Relaxed surfaces of Li2BaPbS4 (I-42m)

Miller indices refer to the conventional cell with roughly a = 6.8 Å, c = 8.3 Å. A slab's termination, or an adsorbate's site, needn't be the most stable one. Unless it was free, the lattice is the bulk crystal's, which may come from another functional.

A (100) slab (4 Ba, 8 Li, 4 Pb and 16 S atoms), relaxed in r2SCAN+rVV10:
32
Lattice="6.8372 0 0 0 8.2599 0 0 0 28.9115" pbc="T T F"
S 5.447 2.493 7.874
S 1.391 5.767 7.874
Pb 0 4.13 9.072
Ba 0 0 9.282
Li 3.75 2.421 9.547
Li 3.087 5.839 9.547
S 1.532 2.713 10.569
S 5.305 5.547 10.569
S 4.944 1.416 11.385
S 1.893 6.844 11.385
Li 0.106 2.071 12.693
Li 6.732 6.189 12.693
Pb 3.419 0 12.757
Ba 3.419 4.13 12.789
S 2.033 1.495 14.189
S 4.804 6.765 14.189
S 5.452 2.635 14.722
S 1.386 5.625 14.722
Ba 0 0 16.123
Li 3.524 2.059 16.218
Pb 0 4.13 16.154
Li 3.313 6.201 16.218
S 1.525 2.714 17.527
S 5.312 5.546 17.527
S 4.951 1.417 18.343
S 1.886 6.843 18.343
Li 0.331 1.709 19.365
Li 6.506 6.551 19.365
Ba 3.419 4.13 19.63
Pb 3.419 0 19.84
S 2.028 1.637 21.038
S 4.809 6.623 21.038

A (103) slab (4 Ba, 8 Li, 4 Pb and 16 S atoms), relaxed in r2SCAN+rVV10 with the first 12 atoms held:
32
Lattice="6.8372 0 0 3.4186 11.0561 0 0 0 25.3775" pbc="T T F"
Ba 6.837 9.428 11.093
S 4.846 4.386 11.546
S 5.409 0.764 11.705
Li 3.419 2.314 11.731
Pb 3.419 6.257 12.37
S 1.991 0.693 13.034
Li 3.419 10.199 13.008
S 4.846 8.127 13.193
Ba 6.837 3.085 13.647
S 8.265 9.1 14.1
S 1.991 5.478 14.259
Li 6.837 7.028 14.285
Li 6.807 10.957 7.886
S 4.83 1.95 8.02
S 7.196 8.418 8.086
Ba 3.624 4.704 8.733
S 5.706 7.24 9.013
S 4.707 10.675 8.966
Li 3.665 8.554 9.168
Pb 6.656 1.488 9.662
S 1.326 3.401 10.403
Li 6.948 5.561 10.407
S 8.979 7.092 10.387
Pb 6.768 10.932 15.001
Li 3.407 3.838 15.507
S 5.42 5.341 15.646
S 5.055 1.592 15.788
Ba 3.498 7.681 15.965
Li 0.437 0.759 16.54
S 1.45 2.858 16.56
S 5.325 9.986 16.78
Pb 6.082 3.681 17.548

A (001) slab (3 Ba, 6 Li, 3 Pb and 12 S atoms), relaxed in r2SCAN+rVV10:
24
Lattice="6.8372 0 0 0 6.8372 0 0 0 28.1899" pbc="T T F"
Li 0 3.419 8.076
S 1.807 2.053 8.501
S 5.031 4.784 8.501
Pb 3.419 3.419 9.82
Ba 0 0 10.097
S 4.805 1.992 11.366
S 2.032 4.846 11.366
Li 3.419 0 11.979
Li 0 3.419 11.959
S 1.425 1.435 12.642
S 5.413 5.402 12.642
Pb 0 0 14.095
Ba 3.419 3.419 14.095
S 5.413 1.435 15.548
S 1.425 5.402 15.548
Li 3.419 0 16.211
Li 0 3.419 16.231
S 2.032 1.992 16.824
S 4.805 4.846 16.824
Ba 0 0 18.093
Pb 3.419 3.419 18.37
S 5.031 2.053 19.689
S 1.807 4.784 19.689
Li 0 3.419 20.114

A (211) slab (8 Ba, 16 Li, 8 Pb and 32 S atoms), relaxed in r2SCAN+rVV10 with the first 24 atoms held:
64
Lattice="10.7226 0 0 -2.0032 12.5582 0 0 0 27.2701" pbc="T T F"
Li 4.949 4.009 11.576
Li 3.947 10.288 11.576
S 9.864 1.987 11.965
S 8.862 8.266 11.965
S 3.215 2.267 12.148
S 2.214 8.547 12.148
Ba 8.719 5.113 12.292
Ba 7.718 11.392 12.292
Li 1.767 6.218 13.009
Li 0.766 12.497 13.009
S 6.324 3.525 13.635
S 5.322 9.804 13.635
Pb 6.54 1.043 13.726
Pb 5.538 7.322 13.726
S 0.393 4.534 14.29
S -0.609 10.813 14.29
Li 10.31 2.148 14.443
Li 9.309 8.427 14.443
S 4.503 0.125 14.833
S 3.501 6.404 14.833
S 8.577 0.406 15.015
S 7.575 6.685 15.015
Ba 3.358 3.252 15.16
Ba 2.357 9.531 15.16
Pb 6.554 3.969 7.622
S 7.35 1.26 7.729
S 0.44 8.226 8.508
S 0.984 1.871 8.571
Pb 5.44 11.662 8.927
Li 9.235 2.448 9.032
Li -0.398 6.033 8.962
S 3.411 10.307 8.977
Li -1.471 12.119 9.034
S 4.462 4.047 9.116
S 8.408 4.749 9.223
S 7.523 10.407 9.252
Ba 4.139 0.943 9.356
Ba 3.245 7 9.493
Li 7.29 8.009 10.246
Pb 1.172 2.871 10.847
S 0.999 5.363 10.842
Pb 0.196 9.138 10.78
S -0.006 11.637 10.833
S 6.534 0.033 11.388
S 5.728 6.45 11.392
Li 7.301 4.452 15.89
Li 5.995 10.505 15.984
S -0.046 7.902 16.547
Pb 0.271 5.42 16.656
Pb -0.807 11.653 16.669
S 1.04 1.616 16.786
S 5.882 2.746 16.88
Li 4.719 0.368 17.213
Li 3.759 6.697 17.154
S 4.722 8.85 17.464
S 7.785 10.877 17.727
S 8.891 4.622 17.773
Ba 8.546 1.511 17.886
S 2.379 4.856 17.914
Ba 7.714 7.764 17.852
S 1.304 11.165 17.938
Li 2.784 2.539 18.473
Li 2.839 9.523 18.578
S 5.353 2.011 18.796

A (100) slab (6 Ba, 12 Li, 6 Pb and 24 S atoms), relaxed in r2SCAN+rVV10 with the first 16 atoms held:
48
Lattice="6.8372 0 0 0 8.2599 0 0 0 35.7487" pbc="T T F"
S 5.409 2.668 14.737
S 1.428 5.592 14.737
Ba 0 0 16.165
Li 3.419 2.065 16.165
Pb 0 4.13 16.165
Li 3.419 6.195 16.165
S 1.428 2.668 17.593
S 5.409 5.592 17.593
S 4.846 1.462 18.156
S 1.991 6.798 18.156
Pb 3.419 0 19.584
Li 0 2.065 19.584
Ba 3.419 4.13 19.584
Li 0 6.195 19.584
S 1.991 1.462 21.012
S 4.846 6.798 21.012
S 5.442 2.492 7.879
S 1.395 5.768 7.879
Pb 0 4.13 9.071
Ba 0 0 9.294
Li 3.741 2.413 9.543
Li 3.096 5.847 9.543
S 1.523 2.706 10.568
S 5.314 5.554 10.568
S 4.933 1.415 11.388
S 1.904 6.845 11.388
Li 0.079 2.085 12.698
Li 6.758 6.175 12.698
Pb 3.419 0 12.773
Ba 3.419 4.13 12.772
S 1.998 1.495 14.177
S 4.839 6.765 14.177
S 5.417 2.635 21.572
S 1.421 5.625 21.572
Ba 0 0 22.976
Pb 0 4.13 22.976
Li 3.498 2.045 23.051
Li 3.339 6.215 23.051
S 1.515 2.715 24.36
S 5.323 5.545 24.36
S 4.942 1.424 25.181
S 1.895 6.836 25.181
Li 0.322 1.717 26.206
Li 6.515 6.543 26.206
Ba 3.419 4.13 26.455
Pb 3.419 0 26.678
S 2.024 1.638 27.87
S 4.814 6.622 27.87
